Relaxed point defects in Pm2Ti2O7 (Fd-3m)

Each is one defect in a periodic cell, named by the atoms that it adds and removes. Nearby atoms may have rearranged, and its site needn't be the most stable one. Unless it was free, the lattice is the bulk crystal's, which may come from another functional.

One O vacancy (O55Pm16Ti16), relaxed in r2SCAN:
87
Lattice="0 10.2751 0 -10.2751 0 0 0 0 10.2751" pbc="T T T"
Pm -2.599 2.569 0
Pm -7.718 7.74 0.025
Ti -2.5 7.746 0.024
Ti -10.166 0.053 0.053
O -1.304 8.99 0.777
O -6.418 3.721 0.867
O -3.918 1.284 1.284
O -0.827 1.284 1.284
O -9.023 3.399 1.28
O -3.845 4.381 1.292
O -8.997 6.422 1.284
O -5.937 6.422 1.284
O -1.78 6.422 1.284
O -3.845 8.463 1.277
O -9.023 9.444 1.288
O -6.418 9.122 1.701
O -1.304 3.854 1.792
Ti -10.166 2.516 2.516
Pm -7.718 5.104 2.544
Ti -2.5 5.098 2.545
Pm -2.599 0 2.569
Ti -5.096 7.659 2.596
Pm -0.016 7.694 2.575
Ti -7.654 10.207 2.637
Pm -4.996 2.664 2.664
O -3.878 6.44 3.35
O -9.023 1.28 3.399
O -6.418 0.867 3.721
O -9.507 3.849 3.849
O -6.443 6.967 3.837
O -4.381 9.006 3.838
O -1.303 8.998 3.845
O -1.304 1.792 3.854
O -6.424 3.876 3.876
O -3.33 3.876 3.876
O -1.293 5.925 3.852
O -8.532 8.978 3.866
O -3.845 1.292 4.381
O -8.996 6.409 4.362
Pm -7.718 2.544 5.104
Ti -2.5 2.545 5.098
Ti -10.262 5.129 5.129
Ti -7.735 7.707 5.137
Pm -2.554 7.698 5.146
Pm -5.185 5.169 5.169
Ti -5.096 10.248 5.185
Pm -0.016 10.269 5.15
O -1.293 3.852 5.925
O -6.443 9.007 5.877
O -8.997 1.284 6.422
O -5.937 1.284 6.422
O -1.78 1.284 6.422
O -3.878 3.35 6.44
O -8.996 4.362 6.409
O -6.916 6.422 6.422
O -3.848 6.422 6.422
O -0.783 6.422 6.422
O -8.996 8.482 6.434
O -3.878 9.494 6.404
O -1.293 8.992 6.919
O -6.443 3.837 6.967
Pm -7.718 0.025 7.74
Ti -2.5 0.024 7.746
Ti -5.096 2.596 7.659
Pm -0.016 2.575 7.694
Ti -7.735 5.137 7.707
Pm -2.554 5.146 7.698
Ti -10.262 7.715 7.715
Pm -5.185 7.675 7.675
O -3.845 1.277 8.463
O -8.996 6.434 8.482
O -1.304 0.777 8.99
O -4.381 3.838 9.006
O -1.303 3.845 8.998
O -8.532 3.866 8.978
O -6.443 5.877 9.007
O -1.293 6.919 8.992
O -9.507 8.995 8.995
O -6.424 8.968 8.968
O -3.33 8.968 8.968
O -6.418 1.701 9.122
O -9.023 1.288 9.444
O -3.878 6.404 9.494
Ti -7.654 2.637 10.207
Ti -5.096 5.185 10.248
Pm -4.996 10.18 10.18
Pm -0.016 5.15 10.269
